Relaxed surfaces of NaTbO2 (R-3m)

Miller indices refer to the conventional cell with roughly a = 3.4 Å, c = 16.5 Å. A slab's termination, or an adsorbate's site, needn't be the most stable one. Unless it was free, the lattice is the bulk crystal's, which may come from another functional.

A (10-14) slab (7 Na, 14 O and 7 Tb atoms), relaxed in r2SCAN:
28
Lattice="3.425 0 0 0 6.7789 0 0 0 30.0653" pbc="T T F"
Na 1.713 1.68 7.802
O 0 3.503 7.795
Tb 1.713 4.927 7.88
O 0 6.514 7.934
O 1.713 5.182 10.065
Na 0 3.328 10.228
Tb 0 6.751 10.178
O 1.713 1.478 10.338
O 0 0.122 12.497
Tb 1.713 1.653 12.627
Na 1.713 5.055 12.616
O 0 3.192 12.739
O 1.713 1.854 14.919
Na 0 0 15.033
Tb 0 3.389 15.033
O 1.713 4.925 15.146
O 0 3.587 17.326
Na 1.713 1.723 17.449
Tb 1.713 5.126 17.438
O 0 6.657 17.568
O 1.713 5.301 19.728
Na 0 3.451 19.837
Tb 0 0.028 19.887
O 1.713 1.597 20
O 0 0.265 22.131
Tb 1.713 1.851 22.186
O 0 3.276 22.27
Na 1.713 5.099 22.263

A (0001) slab (6 Na, 12 O and 6 Tb atoms), relaxed in r2SCAN:
24
Lattice="3.425 0 0 0 5.9323 0 0 0 31.8971" pbc="T T F"
Na 0 0.117 8.029
O 1.713 5.042 9.187
O 0 1.886 9.371
Tb 0 3.916 10.324
Tb 1.713 0.987 10.565
O 1.713 3.016 11.582
O 0 5.86 11.656
Na 0 2.01 13.224
Na 1.713 4.895 13.166
O 1.713 0.995 14.768
O 0 3.949 14.773
Tb 0 0 15.949
Tb 1.713 2.966 15.949
O 0 1.983 17.124
O 1.713 4.938 17.129
Na 1.713 1.037 18.731
Na 0 3.922 18.673
O 0 0.073 20.241
O 1.713 2.917 20.315
Tb 1.713 4.946 21.332
Tb 0 2.017 21.573
O 0 4.046 22.526
O 1.713 0.89 22.71
Na 0 5.816 23.868

A (10-17) slab (14 Na, 28 O and 14 Tb atoms), relaxed in r2SCAN:
56
Lattice="6.8501 0 0 -1.7125 8.8438 0 0 0 28.306" pbc="T T F"
Na 5.134 8.478 7.72
O -0.089 6.999 8.326
O 3.516 6.997 8.332
Tb 1.714 5.577 8.657
Tb 5.141 5.454 8.811
O 0.048 4.106 9.034
O 3.381 4.116 9.05
Na 5.085 2.421 9.606
Na 1.739 2.494 9.597
O -0.006 0.594 10.046
O 3.433 0.616 10.201
Tb 3.41 7.946 10.384
Tb 0.019 7.962 10.369
O 1.708 6.413 10.691
O 5.145 6.404 10.789
Na 0.043 4.663 11.419
Na 3.383 4.658 11.425
O 1.711 2.888 12.028
O 5.138 2.886 12.002
Tb 0 1.381 12.288
Tb 3.424 1.367 12.331
O -0.013 8.71 12.574
O 3.438 8.707 12.586
Na 1.699 6.972 13.212
Na 5.151 6.978 13.184
O 3.413 5.207 13.821
O 0.012 5.222 13.863
Tb 5.138 3.716 14.132
Tb 1.712 3.69 14.174
O -0.012 2.183 14.443
O 3.437 2.198 14.485
Na 1.699 0.427 15.122
Na 5.151 0.433 15.094
O 1.699 7.542 15.72
O 5.151 7.539 15.732
Tb 0 6.024 16.018
Tb 3.426 6.038 15.975
O 1.712 4.519 16.304
O 5.139 4.517 16.278
Na -0.043 2.742 16.887
Na 3.467 2.747 16.88
O 1.705 1.001 17.517
O 5.142 0.992 17.615
Tb 1.727 8.303 17.922
Tb 5.119 8.287 17.937
O 3.417 6.789 18.105
O 0.006 6.811 18.26
Na 5.111 4.911 18.709
Na 1.765 4.985 18.7
O -0.048 3.3 19.272
O 3.469 3.289 19.256
Tb 1.709 1.951 19.495
Tb 5.136 1.828 19.649
O 0.089 0.406 19.98
O 3.334 0.408 19.974
Na 0.004 7.771 20.586

A (1 0 -1 10) slab (8 Na, 16 O and 8 Tb atoms), relaxed in r2SCAN:
32
Lattice="3.425 0 0 0 11.3168 0 0 0 26.5786" pbc="T T F"
O 0 1.712 7.775
Tb 1.713 0.397 8.326
Na 0 6.046 8.482
O 0 10.328 8.932
O 1.713 4.643 9.098
Tb 0 3.074 9.463
Na 1.713 8.912 9.785
O 1.713 1.671 10.162
O 0 7.077 10.558
Na 0 0.041 11.133
Tb 1.713 5.596 11.195
O 0 4.176 11.627
O 1.713 9.691 12.044
Na 1.713 2.565 12.443
Tb 0 8.252 12.557
O 1.713 6.815 13.135
O 0 0.959 13.444
Tb 1.713 10.839 14.022
Na 0 5.209 14.136
O 0 9.4 14.535
O 1.713 3.599 14.952
Tb 0 2.179 15.383
Na 1.713 7.733 15.445
O 1.713 0.697 16.02
O 0 6.103 16.417
Na 0 10.179 16.794
Tb 1.713 4.7 17.115
O 0 3.132 17.48
O 1.713 8.763 17.647
Na 1.713 1.728 18.097
Tb 0 7.377 18.253
O 1.713 6.062 18.804
